Relaxed point defects in SbICd2 (Pna21)

Each is one defect in a periodic cell, named by the atoms that it adds and removes. Nearby atoms may have rearranged, and its site needn't be the most stable one. Unless it was free, the lattice is the bulk crystal's, which may come from another functional.

Cd in place of one Sb atom (Cd25I12Sb11, charge -3), relaxed in r2SCAN+rVV10:
48
Lattice="-8.2847 0 7.7056 0 -9.2644 7.7056 8.2847 9.2644 7.7056" pbc="T T T"
Cd 0.323 1.384 2.518
Sb -0.876 -0.882 3.782
Cd -0.439 -1.012 6.489
Cd 3.598 5.513 6.471
Cd 3.538 1.395 6.906
Cd -0.684 3.241 7.049
Cd 0.138 -6.951 7.632
Sb -2.673 -5.94 7.595
I 0.851 -3.469 7.635
Sb 0.926 1.107 7.626
Sb 5.077 3.513 7.626
I -3.164 -1.291 7.652
Cd -6.588 -0.307 8.326
Cd -3.754 -5.433 10.05
Cd -3.888 3.724 10.228
Cd 0.549 0.94 10.327
Cd 4.679 3.765 10.317
Cd 0.568 -3.149 10.591
Cd -7.728 -3.063 10.659
Cd 4.829 -1.478 10.713
Cd -3.563 -1.444 10.657
Cd 0.604 6.191 11.02
Cd 4.801 7.797 10.964
Sb -0.957 -1.049 11.45
Sb -5.128 -3.524 11.476
Sb 3.132 -3.478 11.494
I 3.366 1.17 11.524
I -0.852 3.529 11.452
I 7.485 3.566 11.472
Sb 3.22 5.676 11.632
I -4.796 1.169 11.65
I -1.019 -5.459 11.794
Cd -4.51 -3.881 14.14
Cd -0.392 -1.007 14.12
Cd 4.012 5.293 14.236
Cd -5.636 -7.462 14.331
Cd 7.583 -0.28 14.474
Cd -0.626 3.187 14.505
Cd 3.602 1.528 14.845
Sb -3.352 -6.07 15.33
I -3.337 -1.232 15.307
Sb 0.924 1.084 15.29
I 0.96 5.514 15.377
I 0.775 -3.476 15.517
I 4.63 -1.312 15.506
Cd 0.341 0.964 17.973
I 3.317 1.194 18.994
Sb -0.973 -0.972 19.402

Cd in place of one Sb atom (Cd25I12Sb11, charge +2, atomic moments summing to 0.4 μB), relaxed in r2SCAN+rVV10:
48
Lattice="-8.2847 0 7.7056 0 -9.2644 7.7056 8.2847 9.2644 7.7056" pbc="T T T"
Cd 0.648 0.991 3.365
Sb -0.942 -1.201 3.571
Cd -0.442 -0.93 6.283
Cd 3.54 5.413 6.492
Cd -0.953 -5.258 6.55
Cd -0.509 3.188 6.941
Cd 3.619 1.348 6.999
Cd -4.716 1.328 7.257
I 0.943 -3.466 7.649
I -3.235 -1.319 7.6
Sb 0.979 1.004 7.582
Sb 5.124 3.508 7.628
Cd -7.235 0.367 7.959
Cd 0.484 0.871 10.279
Cd 4.541 3.831 10.252
Cd -3.574 3.866 10.31
Cd -3.634 -5.549 10.429
Cd -7.59 -3.278 10.559
Cd -3.448 -1.449 10.637
Cd 0.642 -3.097 10.761
Cd 4.772 -1.387 10.808
Cd 0.588 6.039 10.923
Cd 4.61 7.95 10.851
I 3.348 1.214 11.434
I 7.529 3.504 11.446
I -0.717 -5.746 11.518
Sb -5.044 -3.47 11.477
Sb 3.209 -3.494 11.523
I -4.808 1.222 11.471
I -0.77 3.433 11.525
Sb -0.934 -1.053 11.575
Sb 3.215 5.751 11.646
I -4.919 -8.026 11.737
Cd -4.472 -3.726 14.124
Cd -0.468 -0.963 14.274
Cd 3.75 5.283 14.29
Cd 3.456 1.273 14.385
Cd -0.577 3.152 14.555
I 0.815 5.736 15.315
Sb -3.133 -5.758 15.355
I -3.314 -1.251 15.43
Sb 0.947 1.078 15.416
I 0.769 -3.493 15.502
I 4.631 -1.305 15.475
Sb 5.099 3.175 15.483
Cd 0.652 0.848 18.119
Sb -0.917 -1.035 19.311
Cd -0.947 -1.032 22.054

Cd in place of one Sb atom (Cd25I12Sb11, charge -2, atomic moments summing to 0.4 μB), relaxed in r2SCAN+rVV10:
48
Lattice="-8.2847 0 7.7056 0 -9.2644 7.7056 8.2847 9.2644 7.7056" pbc="T T T"
Cd 0.436 1.206 2.506
Sb -0.864 -0.963 3.725
Cd -0.428 -0.975 6.436
Cd 3.589 5.547 6.542
Cd 3.51 1.399 6.955
Cd -0.822 3.137 7.021
Sb -2.754 -5.975 7.59
I -3.19 -1.296 7.626
Sb 5.086 3.509 7.614
I 0.801 -3.486 7.684
Sb 0.893 1.1 7.674
Cd 0.054 -6.579 7.935
Cd -6.482 -0.603 8.384
Cd -3.761 -5.487 10.094
Cd -3.938 3.764 10.267
Cd 4.688 3.781 10.3
Cd 0.485 0.925 10.373
Cd -7.752 -3.205 10.691
Cd 0.545 -3.137 10.698
Cd -3.582 -1.432 10.66
Cd 4.78 -1.377 10.841
Cd 4.791 7.866 10.807
Cd 0.64 6.179 10.992
I -0.87 3.558 11.419
Sb -5.123 -3.528 11.472
Sb -1.009 -1.054 11.52
I 3.342 1.216 11.517
I 7.473 3.495 11.461
Sb 3.128 -3.431 11.559
Sb 3.268 5.732 11.589
I -4.884 1.183 11.661
I -0.979 -5.575 11.776
Cd -4.541 -3.859 14.151
Cd -0.446 -1.036 14.197
Cd 4.037 5.304 14.184
Cd -5.806 -7.512 14.426
Cd -0.627 3.195 14.447
Cd 3.644 1.388 14.781
Sb 0.944 1.095 15.205
Sb -3.515 -6.115 15.355
I 4.859 -1.288 15.417
I -3.358 -1.244 15.404
I 1.02 5.504 15.376
I 0.7 -3.527 15.516
Cd 0.323 0.904 17.853
I 3.288 1.188 19.008
Sb -0.938 -0.976 19.405
Cd -0.047 0.308 21.716

I in place of one Sb atom (Cd48I25Sb23, charge +2), relaxed in r2SCAN+rVV10:
96
Lattice="8.2847 9.2644 -7.7056 -8.2847 -9.2644 -7.7056 -16.5695 9.2644 0" pbc="T T T"
Cd -7.855 0.914 -12.776
Cd -11.961 3.685 -12.754
Cd -3.728 3.732 -12.717
Cd 0.504 0.947 -12.411
Cd -7.749 6.026 -12.367
Cd -3.642 -1.359 -12.331
Cd -15.966 5.965 -12.306
Cd -11.824 7.787 -12.334
Sb -17.558 8.075 -11.671
I -13.239 10.456 -11.665
Sb -5.106 -3.539 -11.638
Sb -9.289 -1.092 -11.608
I -13.234 1.169 -11.574
I -4.959 1.184 -11.554
I -17.379 3.421 -11.561
I -9.084 3.443 -11.572
I -0.75 3.481 -11.63
Sb -13.37 5.698 -11.565
Sb -5.143 5.755 -11.585
Sb -9.242 8.163 -11.572
Cd -4.555 -3.703 -8.985
Cd -17.048 8.325 -8.982
Cd -12.844 -3.803 -8.872
Cd -16.951 -0.916 -8.934
Cd -8.777 -0.836 -8.948
Cd -12.88 5.47 -8.891
Cd -4.617 5.536 -8.916
Cd 3.636 5.475 -8.918
Cd -8.716 8.354 -8.899
Cd -0.517 8.389 -8.921
Cd -9.027 -5.707 -8.662
Cd -20.993 1.336 -8.659
Cd -12.993 1.383 -8.524
Cd -4.705 1.403 -8.473
Cd -17.173 3.193 -8.484
Cd -8.825 3.218 -8.513
Cd -0.546 3.245 -8.475
Cd -12.965 10.637 -8.457
Cd -4.673 10.651 -8.522
Cd -8.846 12.43 -8.542
Cd -0.556 12.502 -8.527
I -7.4 -8.126 -7.757
Sb 0.967 1.081 -7.829
Sb -3.163 3.524 -7.769
Sb -11.439 12.774 -7.764
Sb -11.529 -5.894 -7.675
I -15.758 -3.458 -7.714
I -7.444 -3.487 -7.742
I -20.013 -1.218 -7.738
I -11.635 -1.232 -7.739
I -3.321 -1.208 -7.72
Sb -15.595 1.113 -7.731
Sb -7.307 1.097 -7.723
Sb -11.434 3.467 -7.743
Sb -19.787 3.559 -7.712
I -15.822 5.811 -7.739
I -7.482 5.805 -7.7
I 0.801 5.833 -7.732
I -11.622 8.045 -7.735
I -3.364 8.046 -7.707
I 4.935 8.069 -7.713
Sb -7.28 10.368 -7.74
Sb 0.938 10.366 -7.74
Sb -3.154 12.759 -7.718
I -7.489 15.134 -7.702
Cd -16.092 0.877 -5.064
Cd -7.892 0.913 -5.069
Cd 0.557 0.933 -5.139
Cd -11.981 3.674 -5.084
Cd -3.73 3.789 -5.122
Cd -7.811 10.132 -5.077
Cd -11.911 13.014 -5.092
Cd -20.232 3.773 -5.028
Cd -11.892 -1.425 -4.698
Cd -16.02 6.052 -4.678
Cd 0.585 6.122 -4.676
Cd -11.803 7.748 -4.686
Cd -3.612 7.839 -4.653
Cd -7.681 -3.124 -4.631
Cd -3.542 -1.372 -4.633
Cd -7.709 6.011 -4.638
Sb -5.088 -3.478 -3.883
Sb -9.306 -1.091 -3.886
I -13.229 1.164 -3.861
I -4.942 1.195 -3.919
I -0.719 3.437 -3.872
I -17.38 3.461 -3.888
I -9.099 3.451 -3.864
Sb -13.416 5.699 -3.941
Sb -9.234 8.138 -3.882
Sb -17.482 8.239 -3.935
Sb -5.114 5.731 -3.827
I -13.213 10.413 -3.841
Cd -12.838 5.426 -1.305
Cd -17.237 8.028 -1.247
Cd -4.792 1.349 -0.938
